Relaxed structures: HfZr2PbO8

Hydrostatic pressure was applied to HfZr2PbO8. The atoms and the lattice relaxed at each pressure.

HfZr2PbO8 (I-42m), relaxed in r2SCAN+rVV10:
{"group": "I-42m", "cell": {"a": 5.125, "c": 10.568}, "sites": [["Hf", "2b", 0, 0, 0.5], ["O", "8i", 0.2265, 0.2265, 0.6555], ["O", "8i", 0.2477, 0.2477, 0.9013], ["Pb", "2a", 0, 0, 0], ["Zr", "4d", 0, 0.5, 0.25]]}

HfZr2PbO8 (I-42m), at 2.5 GPa, relaxed in r2SCAN:
{"group": "I-42m", "cell": {"a": 5.119, "c": 10.551}, "sites": [["Hf", "2b", 0, 0, 0.5], ["O", "8i", 0.2267, 0.2267, 0.6554], ["O", "8i", 0.2477, 0.2477, 0.9011], ["Pb", "2a", 0, 0, 0], ["Zr", "4d", 0, 0.5, 0.25]]}

HfZr2PbO8 (I-42m), at 2.5 GPa, relaxed in PBEsol:
{"group": "I-42m", "cell": {"a": 5.104, "c": 10.483}, "sites": [["Hf", "2b", 0, 0, 0.5], ["O", "8i", 0.2263, 0.2263, 0.6541], ["O", "8i", 0.2479, 0.2479, 0.8989], ["Pb", "2a", 0, 0, 0], ["Zr", "4d", 0, 0.5, 0.25]]}

HfZr2PbO8 (I-42m), at 2.5 GPa, relaxed in r2SCAN+rVV10:
{"group": "I-42m", "cell": {"a": 5.108, "c": 10.501}, "sites": [["Hf", "2b", 0, 0, 0.5], ["O", "8i", 0.2266, 0.2266, 0.6543], ["O", "8i", 0.2474, 0.2474, 0.9002], ["Pb", "2a", 0, 0, 0], ["Zr", "4d", 0, 0.5, 0.25]]}

HfZr2PbO8 (I-42m), at 5 GPa, relaxed in r2SCAN:
{"group": "I-42m", "cell": {"a": 5.102, "c": 10.486}, "sites": [["Hf", "2b", 0, 0, 0.5], ["O", "8i", 0.2268, 0.2268, 0.6542], ["O", "8i", 0.2474, 0.2474, 0.9], ["Pb", "2a", 0, 0, 0], ["Zr", "4d", 0, 0.5, 0.25]]}

HfZr2PbO8 (I-42m), at 5 GPa, relaxed in PBEsol:
{"group": "I-42m", "cell": {"a": 5.087, "c": 10.422}, "sites": [["Hf", "2b", 0, 0, 0.5], ["O", "8i", 0.2265, 0.2265, 0.6529], ["O", "8i", 0.2476, 0.2476, 0.8979], ["Pb", "2a", 0, 0, 0], ["Zr", "4d", 0, 0.5, 0.25]]}

HfZr2PbO8 (I-42m), at 5 GPa, relaxed in r2SCAN+rVV10:
{"group": "I-42m", "cell": {"a": 5.092, "c": 10.441}, "sites": [["Hf", "2b", 0, 0, 0.5], ["O", "8i", 0.2269, 0.2269, 0.6533], ["O", "8i", 0.2471, 0.2471, 0.8992], ["Pb", "2a", 0, 0, 0], ["Zr", "4d", 0, 0.5, 0.25]]}

HfZr2PbO8 (I-42m), at 7.5 GPa, relaxed in r2SCAN:
{"group": "I-42m", "cell": {"a": 5.087, "c": 10.428}, "sites": [["Hf", "2b", 0, 0, 0.5], ["O", "8i", 0.2271, 0.2271, 0.6531], ["O", "8i", 0.2471, 0.2471, 0.8991], ["Pb", "2a", 0, 0, 0], ["Zr", "4d", 0, 0.5, 0.25]]}

HfZr2PbO8 (I-42m), at 7.5 GPa, relaxed in PBEsol:
{"group": "I-42m", "cell": {"a": 5.071, "c": 10.366}, "sites": [["Hf", "2b", 0, 0, 0.5], ["O", "8i", 0.2269, 0.2269, 0.6519], ["O", "8i", 0.2474, 0.2474, 0.897], ["Pb", "2a", 0, 0, 0], ["Zr", "4d", 0, 0.5, 0.25]]}

HfZr2PbO8 (I-42m), at 7.5 GPa, relaxed in r2SCAN+rVV10:
{"group": "I-42m", "cell": {"a": 5.076, "c": 10.387}, "sites": [["Hf", "2b", 0, 0, 0.5], ["O", "8i", 0.2273, 0.2273, 0.6522], ["O", "8i", 0.2469, 0.2469, 0.8982], ["Pb", "2a", 0, 0, 0], ["Zr", "4d", 0, 0.5, 0.25]]}

HfZr2PbO8 (I-42m), at 10 GPa, relaxed in r2SCAN:
{"group": "I-42m", "cell": {"a": 5.071, "c": 10.375}, "sites": [["Hf", "2b", 0, 0, 0.5], ["O", "8i", 0.2274, 0.2274, 0.6522], ["O", "8i", 0.2469, 0.2469, 0.8982], ["Pb", "2a", 0, 0, 0], ["Zr", "4d", 0, 0.5, 0.25]]}

HfZr2PbO8 (I-42m), at 10 GPa, relaxed in PBEsol:
{"group": "I-42m", "cell": {"a": 5.056, "c": 10.315}, "sites": [["Hf", "2b", 0, 0, 0.5], ["O", "8i", 0.2273, 0.2273, 0.6509], ["O", "8i", 0.2472, 0.2472, 0.8961], ["Pb", "2a", 0, 0, 0], ["Zr", "4d", 0, 0.5, 0.25]]}

HfZr2PbO8 (I-42m), at 10 GPa, relaxed in r2SCAN+rVV10:
{"group": "I-42m", "cell": {"a": 5.061, "c": 10.337}, "sites": [["Hf", "2b", 0, 0, 0.5], ["O", "8i", 0.2277, 0.2277, 0.6513], ["O", "8i", 0.2467, 0.2467, 0.8974], ["Pb", "2a", 0, 0, 0], ["Zr", "4d", 0, 0.5, 0.25]]}
